Relaxed structures: Fm-3m LaSe(100) on I4/mmm HfH2(101)

6 cells of LaSe(100) on 12 of HfH2(101), with [03-1] along [11-1]; the film is strained by +2.1% and +0.8% in the plane and −0.3% along its normal. The learned potential PET-MAD placed the film on the substrate, for up to three pairs of terminations. DFT then relaxed up to 6 Å on each side of the interface, with the rest of the substrate held and the rest of the film rigid, and the same atoms of each slab alone.

The interface (96 H, 48 Hf, 24 La and 24 Se atoms), relaxed in r2SCAN+rVV10:
192
Lattice="9.7646 0 0 4.0588 11.7026 0 0 0 34.56" pbc="T T F"
H 0.99 1.416 6.654
H 4.244 1.416 6.654
H 7.499 1.416 6.654
H 2.818 4.341 6.654
H 6.073 4.341 6.654
H 9.328 4.341 6.654
H 4.646 7.267 6.654
H 7.901 7.267 6.654
H 11.156 7.267 6.654
H 6.475 10.193 6.654
H 9.73 10.193 6.654
H 12.985 10.193 6.654
Hf 2.644 2.41 7.465
Hf 5.899 2.41 7.465
Hf 9.154 2.41 7.465
Hf 4.473 5.336 7.465
Hf 7.728 5.336 7.465
Hf 10.983 5.336 7.465
Hf 3.046 8.262 7.465
Hf 6.301 8.262 7.465
Hf 9.556 8.262 7.465
Hf 4.875 11.187 7.465
Hf 8.13 11.187 7.465
Hf 11.384 11.187 7.465
H 2.425 0.511 8.152
H 5.68 0.511 8.152
H 8.935 0.511 8.152
H 4.253 3.437 8.152
H 7.508 3.437 8.152
H 10.763 3.437 8.152
H 2.827 6.362 8.152
H 6.082 6.362 8.152
H 9.336 6.362 8.152
H 4.655 9.288 8.152
H 7.91 9.288 8.152
H 11.165 9.288 8.152
H 2.413 2.556 9.482
H 5.668 2.556 9.482
H 8.923 2.556 9.482
H 4.242 5.482 9.482
H 7.497 5.482 9.482
H 10.751 5.482 9.482
H 6.07 8.407 9.482
H 9.325 8.407 9.482
H 12.58 8.407 9.482
H 4.644 11.333 9.482
H 7.899 11.333 9.482
H 11.153 11.333 9.482
Hf 2.211 0.648 10.218
Hf 5.465 0.648 10.218
Hf 8.72 0.648 10.218
Hf 4.039 3.574 10.218
Hf 7.294 3.574 10.218
Hf 10.549 3.574 10.218
Hf 2.613 6.5 10.218
Hf 5.868 6.5 10.218
Hf 9.122 6.5 10.218
Hf 4.441 9.425 10.218
Hf 7.696 9.425 10.218
Hf 10.951 9.425 10.218
H 0.588 1.664 10.887
H 3.843 1.664 10.887
H 7.098 1.664 10.887
H 2.416 4.59 10.887
H 5.671 4.59 10.887
H 8.926 4.59 10.887
H 4.245 7.516 10.887
H 7.5 7.516 10.887
H 10.754 7.516 10.887
H 6.073 10.441 10.887
H 9.328 10.441 10.887
H 12.583 10.441 10.887
H 1.961 0.823 12.244
H 8.471 0.814 12.22
H 7.043 3.719 12.215
H 2.368 6.635 12.237
H 5.603 6.646 12.223
H 8.896 6.705 12.246
H 4.184 9.606 12.239
H 7.471 9.614 12.225
H 5.176 0.828 12.272
H 3.775 3.735 12.251
H 10.286 3.765 12.255
H 10.68 9.568 12.264
Hf 6.811 1.812 12.916
Hf 10.094 1.869 12.886
Hf 5.411 4.727 12.913
Hf 8.646 4.806 12.867
Hf 3.963 7.691 12.904
Hf 7.223 7.714 12.856
Hf 5.827 10.628 12.898
Hf 9.064 10.643 12.933
Hf 12.282 10.613 12.915
Hf 3.531 1.859 12.956
Hf 2.131 4.741 12.96
Hf 10.539 7.663 12.971
H 8.469 2.882 13.483
H 4.189 11.639 13.495
H 3.774 5.759 13.558
H 7.019 5.823 13.559
H 5.591 8.724 13.563
H 8.893 8.708 13.577
H 5.158 2.836 13.665
H 1.902 2.858 13.733
H 10.253 5.768 13.692
H 12.113 8.728 13.695
H 10.659 11.641 13.718
H 7.44 11.664 13.683
H 9.89 2.065 14.934
H 8.454 4.974 14.889
H 7.016 7.845 14.857
H 5.607 10.798 14.898
H 3.343 1.971 15.023
H 6.537 1.956 14.963
H 1.874 4.83 15.01
H 5.142 4.932 14.99
H 10.338 7.812 15.013
H 3.776 7.873 14.984
H 12.079 10.729 14.973
H 8.928 10.792 15.001
Hf 9.638 0.148 15.429
Hf 8.156 3.064 15.403
Hf 3.487 5.965 15.51
Hf 6.78 5.961 15.519
Hf 8.64 8.838 15.539
Hf 5.417 8.907 15.538
Hf 3.17 0.016 15.725
Hf 4.944 3.069 15.685
Hf 6.5 0.103 15.85
Hf 10.02 5.927 15.768
Hf 11.978 8.844 15.795
Hf 1.71 2.94 15.939
H 8.383 6.96 16.219
H 7.058 9.788 16.22
H 8.166 1.204 16.262
H 6.697 4.035 16.338
H 3.896 9.988 16.323
H 1.469 0.907 16.443
H 9.715 3.957 16.436
H 5.223 6.945 16.352
H 10.301 9.816 16.435
H 4.812 1.101 16.462
H 3.357 4.128 16.482
H 11.755 6.838 16.504
La 8.101 3.545 18.56
La 4.278 11.269 18.577
La 2.337 5.494 18.722
La 6.134 7.423 18.679
Se 3.162 8.451 18.721
La 10.037 9.364 18.746
Se 7.019 0.54 18.802
La 4.192 1.57 18.756
Se 1.306 2.611 18.793
Se 5.22 4.436 18.803
Se 9.193 6.378 18.773
Se 7.149 10.433 18.804
Se 8.094 3.497 21.698
Se 4.27 11.351 21.706
La 7.069 0.585 21.832
Se 4.153 1.576 21.801
La 1.244 2.556 21.829
La 5.197 4.509 21.808
Se 2.27 5.48 21.771
La 9.095 6.425 21.801
Se 6.195 7.422 21.759
La 3.284 8.416 21.775
Se 10.102 9.357 21.793
La 7.171 10.343 21.8
Se 7.076 0.596 24.8
La 4.162 1.57 24.839
Se 1.243 2.546 24.8
La 8.093 3.52 24.839
Se 5.174 4.497 24.8
La 2.26 5.47 24.839
Se 9.105 6.447 24.8
La 6.191 7.421 24.839
Se 3.272 8.397 24.8
La 10.122 9.371 24.839
Se 7.203 10.348 24.8
La 4.289 11.322 24.839
La 7.077 0.596 27.687
La 1.244 2.546 27.687
La 5.175 4.497 27.687
La 9.106 6.447 27.687
La 3.273 8.398 27.687
La 7.204 10.348 27.687
Se 4.162 1.573 27.968
Se 8.093 3.523 27.968
Se 2.26 5.473 27.968
Se 6.191 7.424 27.968
Se 10.122 9.374 27.968
Se 4.289 11.325 27.968

The strained slab of Fm-3m LaSe(100) alone (24 La and 24 Se atoms), relaxed in r2SCAN+rVV10:
48
Lattice="9.7646 0 0 4.0588 11.7026 0 0 0 22.4" pbc="T T F"
Se 7.24 0.613 6.503
Se 1.407 2.562 6.504
Se 5.338 4.513 6.504
Se 9.27 6.465 6.504
Se 3.435 8.413 6.504
Se 7.368 10.364 6.503
La 4.323 1.587 6.802
La 8.255 3.539 6.803
La 2.421 5.488 6.802
La 6.353 7.439 6.803
La 10.284 9.391 6.802
La 4.451 11.339 6.803
La 7.24 0.611 9.632
La 1.406 2.562 9.632
La 5.338 4.513 9.632
La 9.268 6.462 9.632
La 3.437 8.414 9.632
La 7.366 10.363 9.632
Se 4.323 1.587 9.717
Se 8.254 3.536 9.718
Se 2.421 5.488 9.716
Se 6.352 7.438 9.718
Se 10.284 9.387 9.716
Se 4.45 11.339 9.718
Se 7.237 0.61 12.684
La 4.323 1.584 12.724
Se 1.403 2.561 12.684
La 8.254 3.535 12.724
Se 5.335 4.511 12.684
La 2.421 5.485 12.724
Se 9.266 6.462 12.684
La 6.352 7.435 12.724
Se 3.433 8.412 12.684
La 10.283 9.386 12.724
Se 7.364 10.363 12.684
La 4.45 11.336 12.724
La 7.238 0.611 15.571
La 1.405 2.561 15.571
La 5.336 4.511 15.571
La 9.267 6.462 15.571
La 3.434 8.412 15.571
La 7.365 10.363 15.571
Se 4.322 1.587 15.853
Se 8.254 3.538 15.853
Se 2.421 5.488 15.853
Se 6.352 7.439 15.853
Se 10.283 9.389 15.853
Se 4.45 11.339 15.853
